Relaxed surfaces of CoFe3Al4 (P4/mmm)

Miller indices refer to the conventional cell with roughly a = 4.0 Å, c = 5.9 Å. A slab's termination, or an adsorbate's site, needn't be the most stable one. Unless it was free, the lattice is the bulk crystal's, which may come from another functional.

A (001) slab (8 Al, 2 Co and 6 Fe atoms, net moment 1.4 μB), relaxed in r2SCAN with the first 8 atoms held:
16
Lattice="3.9 0 0 0 3.9 0 0 0 25.3496" pbc="T T F"
Al 1.95 0 10.196
Al 0 1.95 10.196
Fe 0 0 11.848
Fe 1.95 1.95 11.848
Al 1.95 0 13.501
Al 0 1.95 13.501
Co 0 0 15.064
Fe 1.95 1.95 15.064
Al 1.95 0 7.354
Al 0 1.95 7.354
Co 0 0 8.707
Fe 1.95 1.95 8.655
Al 1.95 0 16.638
Al 0 1.95 16.638
Fe 0 0 18.335
Fe 1.95 1.95 18.357
